Relaxed surfaces of Os2CoP6 (P-1)

Miller indices refer to the conventional cell with roughly a = 5.8 Å, b = 5.8 Å, c = 8.8 Å, alpha = 90.0°, beta = 120.5°, gamma = 90.0°. A slab's termination, or an adsorbate's site, needn't be the most stable one. Unless it was free, the lattice is the bulk crystal's, which may come from another functional.

A (001) slab (4 Co, 8 Os and 24 P atoms), relaxed in r2SCAN:
36
Lattice="5.7978 0 0 0.0046 5.8048 0 0 0 28.1034" pbc="T T F"
P 2.047 3.753 7.331
P 4.845 5.123 7.497
Os 5.714 3.016 7.79
Co 2.801 5.775 7.888
P 0.68 0.797 7.999
P 3.514 2.169 7.95
P 0.563 3.661 9.841
P 3.454 5.081 9.836
Os 1.262 0.025 10.249
Os 4.137 2.905 10.266
P 4.875 0.734 10.698
P 1.976 2.177 10.666
P 4.914 3.683 12.336
P 1.987 5.129 12.392
Co 5.661 0.011 12.661
Os 2.725 2.944 12.83
P 0.499 2.137 13.15
P 3.517 0.724 13.291
P 0.322 5.12 14.813
P 3.34 3.707 14.954
Os 1.114 2.9 15.273
Co 3.972 0.028 15.442
P 1.852 0.715 15.712
P 4.723 2.161 15.767
P 1.864 3.667 17.437
P 4.763 5.11 17.405
Os 5.5 2.939 17.837
Os 2.572 0.014 17.854
P 0.386 0.763 18.267
P 3.277 2.183 18.262
P 3.16 5.047 20.105
Co 1.038 0.069 20.215
P 0.326 3.675 20.153
Os 3.923 2.828 20.314
P 4.792 0.721 20.606
P 1.792 2.091 20.772

A (10-2) slab (6 Co, 12 Os and 36 P atoms), relaxed in r2SCAN with the first 20 atoms held:
54
Lattice="5.8048 0 0 0.0187 10.3957 0 0 0 26.9304" pbc="T T F"
P 2.118 1.601 11.246
P 5.098 7.612 11.437
Os 2.919 8.422 11.662
P 0.739 9.233 11.888
P 3.701 4.849 12.079
Co 0.017 5.643 12.193
P 2.136 6.37 12.546
P 5.106 2.065 12.857
Os 2.935 2.886 13.097
P 0.7 3.778 13.366
P 3.66 9.6 13.561
Os 0 0 13.786
P 2.164 0.796 14.011
P 5.123 6.618 14.207
Os 2.889 7.51 14.475
P 0.717 8.331 14.715
P 3.688 4.025 15.026
Co 5.806 4.753 15.38
P 2.123 5.547 15.493
P 5.084 1.163 15.685
P 5.101 3.571 7.295
Os 2.946 4.364 7.484
P 0.802 5.113 7.695
P 3.75 0.861 7.872
Co 5.802 1.737 8.219
P 2.181 2.392 8.278
P 5.108 8.54 8.807
Os 3.028 9.409 8.964
P 0.776 10.175 9.006
P 3.624 5.639 9.225
Os 5.81 6.453 9.459
P 2.185 7.301 9.597
P 5.111 2.706 10.042
Os 2.911 3.568 10.281
P 0.736 4.406 10.491
P 3.687 0.089 10.801
Co 5.806 0.842 11.118
Os 2.923 1.988 15.894
P 0.739 2.794 16.137
P 3.723 8.775 16.292
Co 0.033 9.572 16.434
P 2.161 10.318 16.774
P 5.094 5.942 17.264
Os 2.913 6.811 17.358
P 0.691 7.701 17.599
P 3.641 3.056 18.009
Os 0.081 3.85 18.018
P 2.141 4.74 18.145
P 5.131 0.209 18.416
Os 2.865 0.894 18.651
P 0.751 1.849 18.915
P 3.642 8.174 19.125
Co 5.766 8.76 19.375
P 2.061 9.465 19.842

A (110) slab (6 Co, 12 Os and 36 P atoms), relaxed in r2SCAN:
54
Lattice="8.201 0 0 3.2019 8.2568 0 0 0 25.5757" pbc="T T F"
P 5.186 7.566 7.722
P 3.023 1.91 7.774
P 4.167 4.717 7.775
P 8.279 4.691 8.3
P 9.355 7.525 8.281
P 7.049 1.995 8.45
Os 2.185 3.882 8.918
Os 3.27 6.66 8.942
Os 7.257 6.716 9.002
Co 5.06 1.006 9.136
Os 1.073 1.165 9.066
Co 6.294 4.086 9.101
P 4.348 3.06 9.717
P 5.281 5.856 9.883
P 3.125 0.393 9.977
P 2.215 5.469 10.683
P 1.196 2.762 10.75
P 3.26 8.172 10.765
P 6.171 0.719 11.005
P 7.298 3.548 10.979
P 8.336 6.291 11.015
P 4.22 3.115 11.993
P 5.265 5.902 12.07
P 2.982 0.419 12.2
Os 6.282 2.316 12.711
Co 2.231 2.492 12.767
Os 3.212 5.086 12.788
Os 7.312 5.086 12.788
Co 4.193 7.68 12.808
Os 8.342 7.856 12.864
P 8.441 1.496 13.376
P 9.36 4.27 13.505
P 10.405 7.057 13.583
P 5.252 1.197 14.571
P 6.289 3.881 14.561
P 7.326 6.624 14.597
P 3.163 2 14.811
P 5.228 7.41 14.825
P 4.209 4.703 14.892
P 8.297 1.522 15.599
P 9.344 4.316 15.692
P 10.276 7.112 15.858
Co 6.363 0.909 16.44
Os 2.148 0.75 16.51
Co 8.331 6.086 16.475
Os 3.154 3.512 16.634
Os 7.368 3.456 16.574
Os 4.238 6.29 16.658
P 7.576 8.178 17.125
P 5.27 2.647 17.294
P 6.345 5.481 17.276
P 0.199 0.005 17.802
P 2.257 5.455 17.801
P 1.238 2.606 17.854
